Relaxed point defects in Mg2TiHfO6 (R3)

Each is one defect in a periodic cell, named by the atoms that it adds and removes. Nearby atoms may have rearranged, and its site needn't be the most stable one. Unless it was free, the lattice is the bulk crystal's, which may come from another functional.

One O vacancy (Hf8Mg16O47Ti8), relaxed in r2SCAN:
79
Lattice="5.1818 8.9752 0 5.1818 -8.9752 0 0 5.9835 -9.3141" pbc="T T T"
Mg 5.155 9.029 -9.059
Mg 5.184 0.005 -9.042
Mg 2.587 4.499 -9.038
Mg 7.761 4.499 -9.035
O 3.514 6.188 -8.157
O 8.672 6.155 -8.152
O 6.164 -1.61 -8.132
O 3.23 -0.07 -8.137
O 6.087 1.661 -8.125
O 3.575 2.863 -8.124
O 8.759 2.877 -8.129
O 0.692 4.449 -8.125
O 5.87 4.426 -8.133
O 3.28 8.944 -8.137
O 6.083 10.655 -8.136
Ti 5.156 -2.966 -7.299
Ti 2.575 1.496 -7.303
Ti 7.781 1.503 -7.297
Ti 5.15 5.921 -7.263
Hf 2.59 7.48 -6.662
Hf 5.184 11.986 -6.656
Hf 5.182 2.962 -6.648
Hf 7.748 7.476 -6.642
O 4.429 -1.675 -5.88
O 6.999 0.173 -5.864
O 4.117 1.461 -5.868
O 1.836 2.825 -5.866
O 7.015 2.825 -5.86
O 9.584 4.668 -5.86
O 1.553 5.969 -5.864
O 6.716 5.972 -5.855
O 4.419 7.309 -5.869
O 6.974 9.145 -5.878
O 4.123 10.469 -5.873
O 4.436 4.629 -5.814
Mg 5.184 -0.013 -4.98
Mg 2.598 4.484 -4.978
Mg 7.77 4.488 -4.979
Mg 5.167 8.972 -4.997
Mg 5.192 -2.998 -4.386
Mg 2.589 1.493 -4.386
Mg 7.773 1.497 -4.386
Mg 5.193 5.984 -4.373
O 6.176 -4.61 -3.472
O 3.291 -3.039 -3.465
O 6.089 -1.32 -3.469
O 3.584 -0.125 -3.474
O 8.763 -0.119 -3.473
O 0.694 1.453 -3.478
O 5.875 1.451 -3.47
O 3.5 3.161 -3.466
O 8.683 3.163 -3.465
O 6.181 4.364 -3.461
O 3.287 5.943 -3.467
O 6.096 7.653 -3.473
Ti 5.185 -5.982 -2.645
Ti 2.599 -1.497 -2.641
Ti 7.777 -1.494 -2.643
Ti 5.186 2.99 -2.642
Hf 5.182 0.003 -1.992
Hf 2.592 4.493 -1.996
Hf 7.772 4.49 -1.989
Hf 5.192 8.975 -2.007
O 4.426 -4.651 -1.202
O 6.997 -2.811 -1.211
O 4.123 -1.504 -1.209
O 1.84 -0.158 -1.214
O 7.011 -0.15 -1.199
O 4.415 1.682 -1.203
O 9.607 1.675 -1.215
O 1.537 2.986 -1.21
O 6.715 2.977 -1.195
O 4.429 4.343 -1.213
O 6.998 6.163 -1.207
O 4.119 7.481 -1.213
Mg 5.184 -2.988 -0.321
Mg 2.593 1.5 -0.326
Mg 7.817 1.496 -0.349
Mg 5.18 6.008 -0.324
